Relaxed crystal structures

BaBrCl (Pnma), relaxed in r2SCAN:
{"group": "Pnma", "cell": {"a": 8.212, "b": 4.841, "c": 9.54}, "sites": [["Ba", "4c", 0.2645, 0.25, 0.1214], ["Cl", "4c", 0.1432, 0.25, 0.4325], ["Br", "4c", 0.029, 0.25, 0.8285]]}

Na2(N3)Cl (R-3m), relaxed in r2SCAN:
{"group": "R-3m", "cell": {"a": 3.788, "c": 24.997}, "sites": [["Cl", "3a", 0, 0, 0], ["N", "3b", 0, 0, 0.5], ["N", "6c", 0, 0, 0.453], ["Na", "6c", 0, 0, 0.2663]]}

Na2(N3)Cl (C2/m), relaxed in r2SCAN:
{"group": "C2/m", "cell": {"a": 6.536, "b": 3.801, "c": 8.68, "beta": 106.81}, "sites": [["Cl", "2a", 0, 0, 0], ["N", "2d", 0.5, 0, 0.5], ["N", "4i", 0.5262, 0, 0.6398], ["Na", "4i", 0.7434, 0, 0.2017]]}

Cs2(N3)Cl (I4/mmm), relaxed in r2SCAN:
{"group": "I4/mmm", "cell": {"a": 5.807, "c": 9.816}, "sites": [["N", "2a", 0, 0, 0], ["N", "4e", 0, 0, 0.1197], ["Cl", "2b", 0, 0, 0.5], ["Cs", "4d", 0, 0.5, 0.25]]}

Cs2(N3)Cl (P4/mmm), relaxed in r2SCAN:
{"group": "P4/mmm", "cell": {"a": 4.074, "c": 9.814}, "sites": [["N", "1a", 0, 0, 0], ["N", "2g", 0, 0, 0.12], ["Cl", "1b", 0, 0, 0.5], ["Cs", "2h", 0.5, 0.5, 0.2858]]}

Rb2(N3)Cl (I4/mmm), relaxed in r2SCAN:
{"group": "I4/mmm", "cell": {"a": 5.461, "c": 9.524}, "sites": [["N", "2a", 0, 0, 0], ["N", "4e", 0, 0, 0.1233], ["Cl", "2b", 0, 0, 0.5], ["Rb", "4d", 0, 0.5, 0.25]]}

K3(N3)2Cl (P4/mmm), relaxed in r2SCAN:
{"group": "P4/mmm", "cell": {"a": 3.636, "c": 14.642}, "sites": [["K", "1c", 0.5, 0.5, 0], ["K", "2h", 0.5, 0.5, 0.3686], ["N", "2g", 0, 0, 0.1046], ["N", "2g", 0, 0, 0.185], ["N", "2g", 0, 0, 0.2653], ["Cl", "1b", 0, 0, 0.5]]}

BaHfCl6 (R-3), relaxed in r2SCAN:
{"group": "R-3", "cell": {"a": 6.725, "c": 18.83}, "sites": [["Hf", "3a", 0, 0, 0], ["Ba", "3b", 0, 0, 0.5], ["Cl", "18f", 0.3184, 0.2751, 0.0749]]}

Ba(N3)Cl (I-4m2), relaxed in r2SCAN:
{"group": "I-4m2", "cell": {"a": 4.947, "c": 9.501}, "sites": [["N", "2a", 0, 0, 0], ["N", "4e", 0, 0, 0.1231], ["Cl", "2b", 0, 0, 0.5], ["Ba", "2c", 0, 0.5, 0.25]]}
